Relaxed point defects in PbCa3S4 (I4132)

Each is one defect in a periodic cell, named by the atoms that it adds and removes. Nearby atoms may have rearranged, and its site needn't be the most stable one. Unless it was free, the lattice is the bulk crystal's, which may come from another functional.

One interstitial Pb atom (Ca24Pb9S32, charge +3, atomic moments summing to 0.7 μB), loosely relaxed in r2SCAN+rVV10:
65
Lattice="0 0 -11.508 0 11.508 0 11.508 0 0" pbc="T T T"
Pb 1.772 1.812 -10.446
S 1.478 9.878 -10.261
Ca 9.775 9.874 -10.303
S 10.05 7.174 -10.16
Ca 7.159 1.424 -10.053
Pb 10.017 4.33 -10.096
S 1.552 4.407 -10.106
Ca 4.381 4.382 -10.066
Ca 1.448 7.147 -10.107
S 4.302 7.194 -10.062
Ca 7.141 7.167 -10.089
Ca 4.325 10.024 -10.098
S 7.098 10.058 -10.087
S 9.952 1.303 -10.042
S 4.383 1.458 -10.006
S 7.16 4.302 -9.991
Pb 0.296 11.494 -8.627
S 7.165 7.212 -7.277
S 4.386 10.043 -7.26
Ca 4.32 1.481 -7.17
S 7.097 1.452 -7.182
S 4.301 4.311 -7.204
Ca 7.142 4.341 -7.178
Ca 1.444 4.354 -7.164
S 1.56 7.095 -7.162
Ca 4.388 7.119 -7.2
Pb 10.016 7.175 -7.168
Ca 7.158 10.087 -7.216
S 9.941 10.206 -7.208
S 10.049 4.334 -7.107
S 1.46 1.626 -7.009
Ca 9.779 1.634 -6.966
Pb 1.783 9.688 -6.812
S 4.3 1.505 -4.375
S 7.192 4.254 -4.378
S 10.056 1.445 -4.262
Ca 1.417 1.473 -4.275
Ca 7.166 1.455 -4.29
S 1.429 4.306 -4.328
Ca 4.307 4.327 -4.328
Ca 10.066 4.334 -4.28
S 4.249 7.136 -4.316
Pb 7.188 7.172 -4.305
S 10.143 7.199 -4.276
Ca 10.045 10.076 -4.301
S 7.258 10.15 -4.347
Ca 1.442 7.115 -4.24
S 1.375 10.04 -4.226
Pb 4.424 10.047 -4.224
Ca 10.046 1.43 -1.454
S 1.374 1.469 -1.529
Pb 4.416 1.459 -1.529
Pb 7.186 4.334 -1.457
S 10.143 4.303 -1.484
Ca 1.439 4.389 -1.517
Ca 10.06 7.168 -1.48
Ca 1.419 10.034 -1.483
Ca 7.164 10.052 -1.474
S 10.056 10.061 -1.495
S 7.259 1.353 -1.419
S 4.245 4.372 -1.439
S 1.426 7.199 -1.431
Ca 4.301 7.181 -1.429
S 7.181 7.253 -1.383
S 4.298 10 -1.384

One interstitial Pb atom (Ca24Pb9S32, charge +1, atomic moments summing to 0.6 μB), loosely relaxed in r2SCAN+rVV10:
65
Lattice="0 0 -11.508 0 11.508 0 11.508 0 0" pbc="T T T"
Pb 1.558 1.67 -10.301
S 1.609 9.837 -10.34
S 10.052 7.275 -10.159
Ca 4.358 10.049 -10.154
Ca 9.885 10.039 -10.232
Ca 7.166 1.449 -10.077
S 9.947 1.397 -10.081
Pb 10.021 4.318 -10.085
S 1.529 4.373 -10.126
Ca 4.346 4.351 -10.084
Ca 1.449 7.15 -10.141
S 4.329 7.178 -10.102
Ca 7.167 7.2 -10.1
S 7.157 10.08 -10.114
S 4.362 1.473 -10.041
S 7.139 4.327 -10.015
Pb 0.524 11.083 -8.262
S 4.511 10.131 -7.407
S 1.474 6.988 -7.282
Ca 4.367 7.12 -7.253
S 7.132 7.198 -7.289
Ca 4.332 1.489 -7.209
S 7.143 1.471 -7.202
Ca 1.438 4.309 -7.179
S 4.319 4.327 -7.215
Ca 7.157 4.333 -7.203
Pb 10.024 7.198 -7.202
Ca 7.162 10.09 -7.223
Ca 9.886 1.542 -7.109
S 10.038 4.279 -7.122
S 9.817 10.094 -7.063
S 1.541 1.662 -6.97
Pb 2.07 9.489 -6.537
S 4.313 1.52 -4.381
S 7.173 4.279 -4.394
Ca 1.396 1.496 -4.269
Ca 7.173 1.477 -4.327
S 10.027 1.47 -4.303
S 1.416 4.336 -4.315
Ca 4.286 4.333 -4.349
Ca 10.055 4.327 -4.31
S 4.228 7.141 -4.345
Pb 7.177 7.185 -4.333
S 10.114 7.199 -4.262
Ca 9.984 10.098 -4.269
S 7.19 10.17 -4.314
Ca 1.406 7.128 -4.248
Pb 4.41 10.097 -4.225
S 1.218 10.158 -4.088
S 7.227 1.38 -1.453
S 1.344 1.494 -1.494
Pb 4.354 1.48 -1.487
Ca 10.024 1.455 -1.451
Pb 7.182 4.34 -1.461
S 10.12 4.33 -1.507
Ca 1.421 4.37 -1.499
S 4.236 4.388 -1.466
S 1.417 7.182 -1.467
Ca 4.287 7.187 -1.453
Ca 10.054 7.204 -1.46
Ca 7.177 10.074 -1.459
S 10.024 10.085 -1.459
S 7.168 7.266 -1.402
S 4.327 10.002 -1.443
Ca 1.404 10.055 -1.448

S in place of one Ca atom (Ca23Pb8S33, charge +2), loosely relaxed in r2SCAN+rVV10:
64
Lattice="0 0 -11.508 0 11.508 0 11.508 0 0" pbc="T T T"
S 10.005 1.372 -10.094
S 1.485 4.333 -10.072
Ca 4.305 4.31 -10.064
Ca 1.454 7.137 -10.105
S 4.306 7.161 -10.058
S 10.072 7.238 -10.135
S 1.439 9.975 -10.12
Ca 4.33 10.026 -10.054
S 7.194 10.061 -10.068
Ca 10.055 10.057 -10.06
S 4.373 1.423 -9.993
Ca 7.182 1.408 -10.03
Pb 1.455 1.475 -10
S 7.115 4.302 -9.989
Pb 10.087 4.31 -9.996
Ca 7.171 7.2 -10.047
Ca 1.463 4.319 -7.342
Ca 4.341 1.434 -7.186
S 7.19 1.431 -7.185
Ca 10.025 1.406 -7.199
S 1.423 1.527 -7.175
S 10.099 4.225 -7.177
Ca 7.144 4.296 -7.198
Ca 4.313 7.166 -7.187
S 7.122 7.176 -7.24
Pb 10.047 7.226 -7.195
Pb 1.451 10.009 -7.223
S 4.367 10.056 -7.246
Ca 7.178 10.062 -7.207
S 9.998 10.124 -7.181
S 4.272 4.298 -7.143
S 1.497 7.086 -7.134
Ca 1.42 1.357 -4.42
S 4.277 1.508 -4.368
S 7.209 4.231 -4.377
Ca 9.973 4.304 -4.425
Ca 7.185 1.415 -4.348
S 10.08 1.461 -4.306
Ca 4.415 4.308 -4.29
S 4.232 7.095 -4.29
Pb 7.18 7.206 -4.32
Ca 1.441 7.261 -4.258
Pb 4.333 10.051 -4.308
S 7.258 10.127 -4.301
Ca 10.055 10.07 -4.31
S 10.144 7.152 -4.233
S 1.363 10.105 -4.185
S 1.397 4.281 -3.973
S 1.07 4.009 -1.871
S 1.288 1.95 -1.617
S 10.484 4.267 -1.612
Ca 9.958 1.349 -1.452
S 7.191 1.345 -1.438
Pb 4.407 1.426 -1.409
S 4.545 4.348 -1.438
Pb 7.212 4.363 -1.372
S 1.432 7.155 -1.447
Ca 4.302 7.151 -1.405
S 7.216 7.233 -1.357
Ca 10.112 7.26 -1.429
Ca 1.451 9.88 -1.396
S 4.295 9.985 -1.358
Ca 7.183 10.03 -1.409
S 10.109 10.09 -1.433

S in place of one Ca atom (Ca23Pb8S33, charge -2), loosely relaxed in r2SCAN+rVV10:
64
Lattice="0 0 -11.508 0 11.508 0 11.508 0 0" pbc="T T T"
Pb 1.46 1.542 -10.159
Pb 10.228 4.307 -10.164
Ca 7.22 1.443 -10.067
Ca 4.293 4.332 -10.077
Ca 1.49 7.172 -10.131
S 4.358 7.205 -10.065
Ca 7.222 7.181 -10.091
S 10.11 7.284 -10.128
S 1.48 10.016 -10.122
Ca 4.353 10.059 -10.078
S 7.229 10.068 -10.068
Ca 10.109 10.079 -10.064
S 4.406 1.432 -9.996
S 10.015 1.355 -10.038
S 7.123 4.309 -10.001
S 1.556 4.421 -9.904
S 7.162 7.207 -7.274
S 4.425 10.075 -7.268
S 7.218 1.437 -7.195
Ca 4.34 1.469 -7.196
Ca 10.097 1.462 -7.179
Ca 1.485 4.329 -7.186
S 4.381 4.32 -7.194
Ca 7.218 4.313 -7.199
S 1.549 7.169 -7.194
Ca 4.35 7.171 -7.206
Pb 10.135 7.171 -7.189
Pb 1.475 10.09 -7.2
Ca 7.227 10.085 -7.206
S 10.031 10.154 -7.194
S 1.464 1.503 -7.126
S 10.083 4.258 -7.144
S 1.519 4.351 -4.488
S 4.35 1.513 -4.393
S 7.215 4.248 -4.399
S 10.083 1.431 -4.333
Ca 1.449 1.538 -4.263
Ca 7.238 1.455 -4.323
Ca 4.279 4.327 -4.308
Ca 1.485 7.132 -4.254
S 4.303 7.139 -4.317
Pb 7.247 7.155 -4.29
S 10.186 7.23 -4.269
S 1.408 10.079 -4.269
Pb 4.33 10.075 -4.298
S 7.299 10.146 -4.323
Ca 10.115 10.095 -4.324
Ca 10.245 4.292 -4.201
S 1.522 1.174 -1.513
S 11.498 3.64 -1.498
S 9.702 4.74 -1.523
S 7.328 1.372 -1.439
Ca 10.134 1.366 -1.445
Pb 4.262 1.484 -1.444
Pb 6.909 4.269 -1.421
S 4.13 4.376 -1.435
Ca 4.254 7.154 -1.424
S 1.457 7.252 -1.439
S 7.184 7.274 -1.382
Ca 10.177 7.376 -1.443
Ca 1.495 9.98 -1.437
S 4.38 9.982 -1.372
Ca 7.219 10.073 -1.432
S 10.08 10.109 -1.439

S in place of one Ca atom (Ca23Pb8S33, charge -4), loosely relaxed in r2SCAN+rVV10:
64
Lattice="0 0 -11.508 0 11.508 0 11.508 0 0" pbc="T T T"
Pb 10.439 4.322 -10.469
Pb 1.445 1.802 -10.44
S 10.087 7.329 -10.18
Ca 7.25 1.492 -10.11
Ca 4.302 4.346 -10.07
Ca 1.471 7.172 -10.105
S 4.356 7.232 -10.057
Ca 7.214 7.194 -10.098
S 1.477 9.954 -10.138
Ca 4.324 10.093 -10.103
S 7.22 10.091 -10.077
Ca 10.127 10.112 -10.122
S 10.01 1.358 -10.044
S 4.459 1.456 -10.028
S 7.096 4.349 -10.009
S 1.683 4.562 -9.521
Pb 10.123 7.141 -7.251
S 7.13 7.228 -7.275
Pb 1.447 10.118 -7.251
S 4.415 10.083 -7.281
S 7.219 1.448 -7.206
Ca 4.318 1.485 -7.233
Ca 10.119 1.494 -7.219
Ca 7.21 4.321 -7.227
Ca 4.308 7.167 -7.206
Ca 7.217 10.108 -7.229
S 10.013 10.175 -7.208
S 1.465 1.502 -7.088
S 4.384 4.326 -7.119
S 10.054 4.281 -7.09
S 1.515 7.187 -7.112
Ca 1.451 4.318 -6.955
S 4.368 1.508 -4.424
S 7.136 4.261 -4.436
Ca 1.461 1.476 -4.315
Ca 7.246 1.469 -4.32
S 10.098 1.459 -4.34
S 1.428 4.307 -4.267
Ca 4.234 4.316 -4.254
Ca 10.1 4.338 -4.315
S 4.256 7.133 -4.309
Pb 7.203 7.162 -4.29
S 10.128 7.248 -4.307
S 1.381 9.978 -4.321
Pb 4.277 10.078 -4.272
Ca 10.102 10.115 -4.313
S 7.28 10.158 -4.344
Ca 1.431 7.105 -4.235
S 1.614 0.865 -1.724
S 9.583 4.564 -1.714
S 7.384 1.374 -1.463
Pb 4.251 1.524 -1.466
Ca 10.307 1.643 -1.469
Ca 10.08 7.224 -1.48
S 10.069 10.09 -1.47
Pb 6.978 4.306 -1.426
S 4.047 4.368 -1.421
S 1.416 7.137 -1.436
Ca 4.225 7.119 -1.412
S 7.125 7.308 -1.384
Ca 1.442 9.819 -1.44
S 4.385 9.93 -1.386
Ca 7.234 10.102 -1.439
S 0.648 3.507 -0.735

S in place of one Ca atom (Ca23Pb8S33, charge +1, atomic moments summing to 0.7 μB), relaxed in r2SCAN+rVV10:
64
Lattice="0 0 -11.508 0 11.508 0 11.508 0 0" pbc="T T T"
S 9.997 1.365 -10.086
Ca 4.313 4.322 -10.06
Ca 1.461 7.151 -10.101
S 4.319 7.177 -10.071
Ca 7.177 7.194 -10.056
S 10.072 7.24 -10.136
S 1.437 10.005 -10.136
Ca 4.327 10.037 -10.063
S 7.193 10.057 -10.07
Ca 10.055 10.056 -10.06
S 4.374 1.428 -10.002
Ca 7.18 1.406 -10.03
Pb 1.454 1.48 -9.982
S 7.138 4.298 -9.996
Pb 10.095 4.31 -9.975
S 1.506 4.359 -9.957
S 7.131 7.19 -7.253
S 4.38 10.063 -7.259
Ca 4.343 1.446 -7.193
S 7.193 1.428 -7.191
Ca 10.031 1.41 -7.191
S 1.427 1.505 -7.185
S 10.059 4.225 -7.181
Ca 1.476 4.335 -7.202
S 4.33 4.306 -7.193
Ca 7.158 4.304 -7.186
S 1.51 7.147 -7.188
Ca 4.32 7.169 -7.202
Pb 10.07 7.214 -7.188
Pb 1.458 10.033 -7.196
Ca 7.184 10.067 -7.2
S 10 10.124 -7.184
S 1.449 4.31 -4.454
Ca 7.191 1.433 -4.351
Ca 1.427 1.487 -4.408
S 4.302 1.507 -4.377
S 7.231 4.241 -4.373
Ca 10.115 4.298 -4.409
S 10.071 1.446 -4.301
Ca 4.31 4.315 -4.33
Ca 1.451 7.142 -4.278
S 4.255 7.118 -4.302
Pb 7.19 7.182 -4.327
Pb 4.316 10.058 -4.317
S 7.266 10.133 -4.306
Ca 10.074 10.069 -4.311
S 10.147 7.163 -4.228
S 1.372 10.129 -4.194
Ca 9.941 1.326 -1.451
S 1.241 1.858 -1.544
S 0.973 3.901 -1.491
S 10.429 4.213 -1.533
S 7.177 1.339 -1.436
Pb 4.385 1.439 -1.428
S 4.484 4.347 -1.442
Pb 7.155 4.359 -1.413
Ca 4.284 7.143 -1.419
S 1.429 7.166 -1.433
S 7.213 7.234 -1.363
Ca 10.123 7.238 -1.431
Ca 1.443 9.883 -1.419
S 4.295 9.982 -1.365
Ca 7.176 10.025 -1.421
S 10.091 10.069 -1.43

S in place of one Ca atom (Ca23Pb8S33, charge -1, atomic moments summing to 0.6 μB), loosely relaxed in r2SCAN+rVV10:
64
Lattice="0 0 -11.508 0 11.508 0 11.508 0 0" pbc="T T T"
S 10.038 1.408 -10.086
Pb 1.477 1.502 -10.113
Ca 7.225 1.453 -10.069
Ca 4.273 4.332 -10.074
Ca 1.469 7.162 -10.128
S 4.334 7.197 -10.061
Ca 7.192 7.212 -10.071
S 10.083 7.296 -10.11
S 1.468 10.002 -10.115
Ca 4.345 10.057 -10.072
S 7.221 10.089 -10.066
Ca 10.095 10.105 -10.077
S 4.413 1.439 -9.996
S 7.109 4.33 -9.983
S 1.489 4.388 -9.967
Pb 10.143 4.357 -9.991
S 7.142 7.211 -7.256
S 4.41 10.074 -7.263
S 7.215 1.446 -7.197
Ca 10.084 1.445 -7.194
Ca 4.34 1.462 -7.192
Ca 1.477 4.321 -7.217
S 4.345 4.319 -7.187
Ca 7.176 4.316 -7.183
S 1.524 7.147 -7.184
Ca 4.327 7.177 -7.199
Pb 10.107 7.217 -7.169
Pb 1.472 10.073 -7.2
Ca 7.21 10.094 -7.207
S 10.017 10.15 -7.194
S 1.455 1.501 -7.121
S 10.065 4.253 -7.128
S 1.505 4.343 -4.476
S 4.341 1.51 -4.388
S 7.223 4.251 -4.376
Ca 7.229 1.448 -4.325
S 10.078 1.425 -4.345
Ca 1.443 1.492 -4.278
Ca 4.305 4.319 -4.306
Ca 10.167 4.275 -4.299
S 4.283 7.129 -4.305
Pb 7.22 7.184 -4.286
S 1.394 10.073 -4.26
Pb 4.322 10.069 -4.297
S 7.289 10.144 -4.32
Ca 10.102 10.084 -4.308
Ca 1.47 7.155 -4.245
S 10.165 7.185 -4.228
S 0.292 3.761 -1.867
S 1.515 1.18 -1.49
Ca 10.178 1.443 -1.488
S 9.93 4.528 -1.465
S 7.339 1.393 -1.443
Pb 4.305 1.451 -1.436
Pb 6.971 4.311 -1.417
S 4.259 4.37 -1.437
S 1.442 7.236 -1.431
Ca 4.256 7.163 -1.415
S 7.204 7.283 -1.365
Ca 10.147 7.34 -1.418
Ca 1.475 9.967 -1.429
S 4.371 9.982 -1.367
Ca 7.223 10.09 -1.425
S 10.077 10.124 -1.437

S in place of one Ca atom (Ca23Pb8S33, charge -3, atomic moments summing to 0.6 μB), loosely relaxed in r2SCAN+rVV10:
64
Lattice="0 0 -11.508 0 11.508 0 11.508 0 0" pbc="T T T"
Pb 1.401 1.765 -10.412
Pb 10.347 4.316 -10.312
S 10.098 7.305 -10.165
Ca 7.225 1.473 -10.094
Ca 4.31 4.347 -10.058
Ca 1.483 7.191 -10.109
S 4.355 7.228 -10.058
Ca 7.212 7.2 -10.09
S 1.471 10.011 -10.141
Ca 4.328 10.089 -10.096
S 7.219 10.088 -10.078
Ca 10.114 10.1 -10.102
S 10.002 1.357 -10.035
S 4.414 1.456 -10.028
S 7.113 4.339 -10.01
S 1.653 4.526 -9.645
S 7.14 7.223 -7.272
S 4.417 10.085 -7.279
S 7.215 1.449 -7.206
Ca 4.32 1.482 -7.232
Ca 10.107 1.479 -7.203
Ca 7.213 4.321 -7.216
Ca 4.323 7.176 -7.202
Pb 10.125 7.16 -7.223
Pb 1.457 10.12 -7.244
Ca 7.219 10.105 -7.225
S 10.018 10.165 -7.2
S 1.459 1.511 -7.143
S 4.384 4.329 -7.139
S 10.069 4.272 -7.104
S 1.526 7.181 -7.14
Ca 1.474 4.327 -7.028
S 4.364 1.506 -4.425
S 7.166 4.259 -4.421
Ca 1.465 1.485 -4.323
Ca 7.245 1.464 -4.325
S 10.104 1.452 -4.333
S 1.444 4.311 -4.323
Ca 4.245 4.313 -4.267
Ca 10.133 4.321 -4.312
S 4.269 7.127 -4.307
Pb 7.211 7.168 -4.294
S 10.146 7.229 -4.286
S 1.389 10.013 -4.306
Pb 4.295 10.072 -4.288
Ca 10.107 10.102 -4.311
S 7.288 10.155 -4.341
Ca 1.45 7.111 -4.236
S 1.61 0.967 -1.669
S 9.658 4.527 -1.65
S 7.37 1.374 -1.456
Pb 4.289 1.483 -1.466
Ca 10.241 1.538 -1.466
Ca 10.116 7.234 -1.463
S 10.078 10.091 -1.455
Pb 6.962 4.304 -1.42
S 4.1 4.359 -1.412
Ca 4.235 7.13 -1.413
S 1.432 7.167 -1.431
S 7.153 7.292 -1.378
Ca 1.461 9.867 -1.446
S 4.388 9.944 -1.382
Ca 7.237 10.089 -1.44
S 0.403 3.609 -0.913

S in place of one Pb atom (Ca24Pb7S33, charge +2), relaxed in r2SCAN+rVV10:
64
Lattice="0 0 -11.508 0 11.508 0 11.508 0 0" pbc="T T T"
Ca 7.364 1.413 -10.105
S 10.086 1.423 -10.064
Pb 9.984 4.268 -10.09
Ca 4.398 4.404 -10.07
S 4.262 7.161 -10.068
Ca 7.192 7.239 -10.092
S 10.072 7.287 -10.136
Ca 1.411 7.366 -10.101
Ca 4.282 9.985 -10.083
S 1.453 10.089 -10.089
S 7.139 10.123 -10.083
Ca 10.084 10.12 -10.095
S 1.574 3.867 -10.03
S 7.148 4.271 -10.003
S 3.868 1.482 -9.94
S 1.784 1.781 -9.731
S 1.487 1.569 -7.644
S 7.166 1.444 -7.251
S 7.123 7.191 -7.289
S 4.368 10.093 -7.283
Ca 9.989 1.432 -7.237
S 4.294 4.296 -7.219
Ca 7.187 4.319 -7.183
S 1.512 7.141 -7.245
Ca 4.334 7.19 -7.193
Pb 10.021 7.206 -7.201
Pb 1.425 9.978 -7.244
Ca 7.185 10.07 -7.219
S 9.997 10.144 -7.211
Ca 4.407 1.444 -7.116
S 10.092 4.234 -7.145
Ca 1.445 4.394 -7.112
S 10.123 1.43 -4.378
S 4.272 1.509 -4.367
S 7.195 4.227 -4.393
S 1.449 4.262 -4.354
Ca 7.239 1.423 -4.321
Ca 4.323 4.329 -4.325
Ca 10.074 4.294 -4.328
S 4.227 7.118 -4.321
Ca 1.422 7.194 -4.276
Pb 7.21 7.208 -4.306
S 10.136 7.173 -4.253
Pb 4.311 10.018 -4.311
S 7.262 10.137 -4.339
Ca 10.077 10.065 -4.308
S 1.38 10.073 -4.226
Ca 1.413 1.409 -4.148
Pb 4.27 1.425 -1.532
Ca 1.431 4.276 -1.529
Pb 7.204 4.309 -1.495
S 10.142 4.304 -1.517
S 1.427 1.449 -1.425
S 7.288 1.376 -1.442
Ca 10.123 1.419 -1.431
S 4.233 4.37 -1.422
S 1.433 7.135 -1.391
Ca 4.296 7.185 -1.442
Ca 10.07 7.206 -1.441
S 7.177 7.26 -1.379
S 4.303 9.997 -1.373
Ca 1.417 10.082 -1.394
Ca 7.206 10.073 -1.446
S 10.072 10.073 -1.441

S in place of one Pb atom (Ca24Pb7S33, charge +1, atomic moments summing to 0.6 μB), relaxed in r2SCAN+rVV10:
64
Lattice="0 0 -11.508 0 11.508 0 11.508 0 0" pbc="T T T"
Ca 7.263 1.413 -10.096
S 9.995 1.407 -10.072
S 1.541 4.125 -10.05
Pb 9.989 4.226 -10.098
Ca 4.389 4.396 -10.071
S 4.289 7.167 -10.074
Ca 7.19 7.23 -10.096
Ca 1.42 7.265 -10.1
S 10.06 7.273 -10.141
S 1.442 9.996 -10.107
Ca 4.264 9.991 -10.09
S 7.135 10.097 -10.087
Ca 10.088 10.119 -10.104
S 4.144 1.46 -9.977
S 7.144 4.294 -10.006
S 2.036 2.028 -9.484
S 1.459 1.537 -7.37
Ca 9.992 1.425 -7.252
S 7.118 7.189 -7.285
Pb 1.417 9.988 -7.286
S 4.365 10.084 -7.286
S 7.168 1.44 -7.224
S 4.3 4.3 -7.214
Ca 7.187 4.311 -7.19
S 1.509 7.138 -7.222
Ca 4.325 7.188 -7.201
Pb 10.027 7.197 -7.218
Ca 7.18 10.071 -7.227
S 9.988 10.132 -7.217
Ca 4.396 1.444 -7.128
S 10.084 4.23 -7.149
Ca 1.445 4.384 -7.117
S 10.098 1.427 -4.379
S 4.295 1.506 -4.372
S 7.192 4.229 -4.396
Ca 1.414 1.418 -4.256
Ca 7.232 1.418 -4.325
S 1.442 4.289 -4.347
Ca 4.313 4.323 -4.327
Ca 10.074 4.285 -4.335
S 4.23 7.115 -4.324
Ca 1.42 7.19 -4.285
Pb 7.207 7.207 -4.309
S 10.129 7.171 -4.255
Pb 4.296 10.024 -4.32
S 7.26 10.128 -4.342
Ca 10.075 10.068 -4.316
S 1.375 10.058 -4.24
S 1.408 1.44 -1.525
Pb 4.227 1.417 -1.524
S 7.273 1.371 -1.456
Ca 1.426 4.259 -1.524
Pb 7.197 4.293 -1.488
S 10.132 4.298 -1.527
S 10.063 10.062 -1.452
Ca 10.12 1.41 -1.424
S 4.231 4.366 -1.43
S 1.428 7.132 -1.415
Ca 4.287 7.179 -1.442
Ca 10.071 7.198 -1.441
S 7.173 7.257 -1.387
S 4.298 9.987 -1.384
Ca 1.41 10.088 -1.395
Ca 7.201 10.073 -1.445

Ca in place of one S atom (Ca25Pb8S31, charge +2), loosely relaxed in r2SCAN+rVV10:
64
Lattice="0 0 -11.508 0 11.508 0 11.508 0 0" pbc="T T T"
Pb 1.821 1.858 -10.352
Ca 9.929 9.974 -10.186
Ca 7.23 1.443 -10.063
Pb 10.075 4.339 -10.074
Ca 4.4 4.407 -10.072
S 1.582 4.49 -10.12
S 4.341 7.223 -10.059
Ca 7.191 7.212 -10.072
S 10.083 7.227 -10.144
Ca 1.475 7.256 -10.087
S 1.44 10.031 -10.11
Ca 4.336 10.06 -10.06
S 7.168 10.085 -10.06
S 10.024 1.348 -9.967
S 4.46 1.484 -10.043
S 7.187 4.331 -9.988
Ca 0.409 0.256 -8.39
S 7.169 7.208 -7.258
Ca 4.277 1.448 -7.211
S 7.022 1.457 -7.17
Ca 1.456 4.275 -7.2
S 4.299 4.293 -7.207
Ca 7.14 4.365 -7.18
S 1.548 7.055 -7.173
Ca 4.374 7.134 -7.199
Pb 10.076 7.217 -7.178
S 4.457 10.029 -7.232
Ca 7.228 10.07 -7.196
S 10.025 10.271 -7.186
S 10.064 4.317 -7.1
Ca 9.64 1.622 -6.979
Pb 1.808 9.79 -6.796
Ca 1.417 1.446 -4.359
S 4.278 1.504 -4.415
S 1.439 4.279 -4.366
S 7.197 4.252 -4.38
Ca 7.15 1.453 -4.26
S 10.055 1.46 -4.276
Ca 4.311 4.324 -4.332
Ca 10.079 4.337 -4.279
S 4.264 7.133 -4.313
Pb 7.214 7.185 -4.295
S 10.158 7.207 -4.259
Ca 10.081 10.092 -4.287
S 7.282 10.154 -4.312
Ca 1.455 7.128 -4.248
S 1.403 10.034 -4.154
Pb 4.424 10.05 -4.208
S 1.393 1.467 -1.583
Pb 4.394 1.459 -1.52
S 10.165 4.318 -1.48
Ca 1.462 4.386 -1.515
Ca 10.093 7.201 -1.453
S 7.284 1.371 -1.417
Ca 10.087 1.438 -1.421
Pb 7.213 4.344 -1.447
S 4.268 4.385 -1.444
S 1.452 7.21 -1.428
Ca 4.318 7.198 -1.42
S 7.203 7.264 -1.37
Ca 1.443 10.064 -1.383
Ca 7.217 10.066 -1.427
S 10.084 10.081 -1.447
S 4.338 10.016 -1.348

Ca in place of one S atom (Ca25Pb8S31, charge +4), loosely relaxed in r2SCAN+rVV10:
64
Lattice="0 0 -11.508 0 11.508 0 11.508 0 0" pbc="T T T"
Pb 1.766 1.838 -10.361
Ca 9.872 9.932 -10.242
Ca 7.202 1.432 -10.086
Pb 10.046 4.348 -10.105
Ca 4.402 4.409 -10.088
S 1.575 4.457 -10.08
Ca 1.47 7.245 -10.121
Ca 7.175 7.193 -10.091
S 10.081 7.206 -10.148
S 1.433 10.004 -10.132
Ca 4.334 10.037 -10.083
S 7.143 10.079 -10.064
S 9.999 1.332 -9.957
S 4.398 1.479 -10.029
S 7.18 4.31 -9.986
S 4.323 7.215 -10.045
Ca 0.328 0.146 -8.489
S 7.195 7.201 -7.27
Ca 4.42 1.462 -7.202
S 7.043 1.454 -7.181
S 4.254 4.268 -7.213
Ca 7.158 4.369 -7.188
Ca 1.476 4.544 -7.171
Ca 4.427 7.152 -7.196
Pb 10.021 7.224 -7.18
S 4.423 10.063 -7.241
Ca 7.219 10.056 -7.202
S 10.019 10.26 -7.19
S 10.163 4.263 -7.119
S 1.596 7.248 -7.135
Ca 9.599 1.6 -6.989
Pb 1.8 9.783 -6.806
S 4.227 1.496 -4.443
S 7.214 4.234 -4.399
S 1.454 4.26 -4.383
Ca 7.163 1.444 -4.262
S 10.144 1.449 -4.309
Ca 4.333 4.326 -4.322
Ca 10.087 4.338 -4.287
S 4.272 7.128 -4.318
Pb 7.223 7.18 -4.283
S 10.175 7.199 -4.279
Ca 10.076 10.074 -4.291
S 7.286 10.156 -4.329
Ca 1.467 7.152 -4.207
Pb 4.444 10.024 -4.199
S 1.414 10.075 -4.184
Ca 1.44 1.473 -4.094
Pb 4.461 1.455 -1.505
S 10.17 4.304 -1.495
Ca 1.459 4.435 -1.495
Pb 7.213 4.356 -1.454
Ca 10.083 7.188 -1.47
S 10.085 10.087 -1.469
S 7.274 1.362 -1.432
Ca 10.048 1.437 -1.409
S 1.393 1.506 -1.383
S 4.26 4.373 -1.446
S 1.454 7.215 -1.424
Ca 4.332 7.193 -1.418
S 7.206 7.256 -1.383
Ca 1.438 10.026 -1.389
S 4.321 10.02 -1.36
Ca 7.201 10.052 -1.446

Ca in place of one S atom (Ca25Pb8S31, charge -2, atomic moments summing to 0.8 μB), relaxed in r2SCAN+rVV10:
64
Lattice="0 0 -11.508 0 11.508 0 11.508 0 0" pbc="T T T"
Pb 0.692 2.144 -10.171
S 1.427 9.993 -10.156
S 9.621 1.215 -10.059
Ca 7.033 1.421 -10.074
S 1.715 4.682 -10.119
S 4.395 7.217 -10.082
S 10.106 7.331 -10.104
Ca 4.377 9.985 -10.139
S 7.138 10.039 -10.074
Ca 4.352 4.337 -10.041
S 7.105 4.317 -9.992
Pb 10.103 4.343 -10.034
Ca 7.233 7.197 -10.042
Ca 1.502 7.288 -10.04
Ca 10.027 10.082 -10.048
S 4.291 1.422 -9.867
Ca 2.218 0.318 -8.415
Ca 10.063 1.485 -7.283
Ca 1.506 4.144 -7.307
S 4.283 10.196 -7.296
S 7.276 1.508 -7.153
S 4.427 4.328 -7.167
Ca 7.274 4.382 -7.187
S 1.689 6.806 -7.222
Ca 4.331 7.181 -7.212
S 7.105 7.233 -7.237
Ca 7.05 10.102 -7.204
S 9.677 10.309 -7.155
S 10.101 4.274 -7.098
Pb 10.301 7.338 -7.098
Ca 4.659 1.614 -7.034
Pb 0.792 9.76 -6.78
Ca 1.474 1.375 -4.477
S 1.459 4.259 -4.351
S 7.22 4.267 -4.373
Ca 1.427 7.139 -4.363
S 10.12 1.437 -4.338
S 4.398 1.524 -4.314
Ca 7.29 1.459 -4.28
Ca 4.296 4.336 -4.315
Ca 10.131 4.288 -4.326
S 4.253 7.144 -4.305
Pb 7.209 7.185 -4.325
Pb 4.266 10.083 -4.329
Ca 10.003 10.087 -4.253
S 7.197 10.154 -4.296
S 10.122 7.189 -4.202
S 1.332 10.027 -4.128
S 1.485 1.353 -1.801
S 10.125 4.349 -1.539
S 1.452 7.181 -1.465
Pb 4.213 1.436 -1.406
S 7.294 1.381 -1.449
Ca 1.426 4.237 -1.403
Pb 7.223 4.304 -1.425
S 4.258 4.368 -1.446
Ca 4.292 7.168 -1.426
Ca 10.115 7.209 -1.4
S 7.206 7.269 -1.355
S 4.326 9.977 -1.404
Ca 1.424 10.072 -1.394
Ca 7.215 10.085 -1.417
S 10.063 10.078 -1.417
Ca 10.175 1.467 -1.349
